Relaxed structures from a DFT study of a free-standing (111) film of 8 cation layers cut from polar orthorhombic (Pca21) HfO2; polar axis c, with 4 × (O replaced by 2 F) on each face per 45 Å² cell

They can include metastable forms, forms that only their symmetry keeps from distorting, and reference structures, such as a clean host or a free molecule. Many lattices were held, and may come from another functional. Learned potentials proposed many of the starting structures, and made any amorphous part.

A film (16 F, 32 Hf and 56 O atoms), relaxed in r2SCAN+rVV10:
104
Lattice="7.1084 0 0 3.5377 6.319 0 0 0 40.6" pbc="T T F"
F 3.499 4.591 6.983
F 5.916 1.761 7.757
F 8.206 3.142 8.23
F 5.731 4.492 8.402
O 3.64 2.528 8.839
O 8.827 5.657 8.772
F 0.748 0.294 8.861
Hf 3.511 4.592 8.852
Hf 5.158 1.299 9.435
Hf 1.912 1.803 9.614
Hf 7.334 4.605 9.633
O 3.34 0.274 10.08
F 6.76 2.545 10.091
O 9.125 3.708 10.434
F 4.801 4.661 10.598
F 6.253 0.173 10.916
O 4.517 2.107 11.455
O 1.552 1.397 11.57
O 7.127 4.601 11.742
Hf 3.464 0.495 12.363
Hf 5.29 3.678 12.522
Hf 8.767 3.374 12.593
O 3.324 4.513 12.722
Hf 7.164 0.263 12.788
O 6.888 2.315 13.155
O 5.452 5.73 13.285
O 5.127 0.16 13.389
O 2.829 2.019 13.66
O 8.124 4.074 14.435
O 5.089 3.439 14.53
O 7.192 0.295 14.854
Hf 6.972 2.495 15.359
O 3.343 0.147 15.537
Hf 8.86 5.704 15.467
Hf 3.535 2.256 15.64
Hf 5.201 5.348 15.567
O 3.312 4.299 16.115
O 5.394 1.428 16.201
O 1.563 2.137 16.321
O 6.393 4.026 16.627
O 4.605 6.033 17.408
O 8.624 5.458 17.486
O 3.599 2.259 17.783
Hf 3.398 4.473 18.307
Hf 1.759 1.377 18.415
O 6.885 2.128 18.444
Hf 5.185 1.034 18.519
Hf 7.072 4.252 18.608
O 6.848 6.284 19.088
O 8.927 3.421 19.157
O 5.096 4.093 19.269
O 9.943 6.019 19.57
O 1.517 1.137 20.438
O 4.605 1.697 20.37
O 7.127 4.242 20.744
Hf 3.39 0.145 21.267
Hf 5.29 3.359 21.385
O 3.306 4.116 21.411
Hf 8.713 3.021 21.477
Hf 3.504 6.251 21.549
O 6.845 1.951 22.047
O 5.346 5.409 22.104
O 8.636 6.068 22.21
O 2.83 1.694 22.529
O 8.115 3.676 23.33
O 5.068 3.113 23.404
O 3.557 6.259 23.689
Hf 6.929 2.14 24.266
Hf 8.835 5.344 24.284
O 6.853 6.104 24.331
Hf 5.144 5.03 24.428
Hf 3.492 1.916 24.514
O 3.269 3.954 24.931
O 5.332 1.049 25.077
O 1.541 1.762 25.2
O 6.318 3.695 25.509
O 8.622 5.054 26.319
O 4.511 5.704 26.253
O 3.588 2.002 26.662
Hf 3.343 4.145 27.121
O 6.795 1.812 27.248
Hf 5.13 0.617 27.267
Hf 1.709 1.037 27.339
Hf 6.987 3.957 27.499
O 6.778 6 27.721
O 1.785 3.112 28.079
O 4.979 3.861 28.257
O 9.945 5.726 28.414
F 4.606 1.501 29.071
O 1.368 0.91 29.379
O 6.999 3.658 29.536
Hf 5.157 3.132 30.229
Hf 8.58 2.751 30.299
O 3.205 3.786 30.342
F 8.437 5.795 30.383
Hf 3.526 5.905 30.412
F 6.63 1.68 30.882
O 5.335 5.039 31.058
F 4.309 1.649 31.579
F 1.947 1.259 31.785
Hf 6.982 6.03 31.758
F 7.76 3.968 31.888
F 10.036 5.881 32.255
F 7.048 5.956 33.617
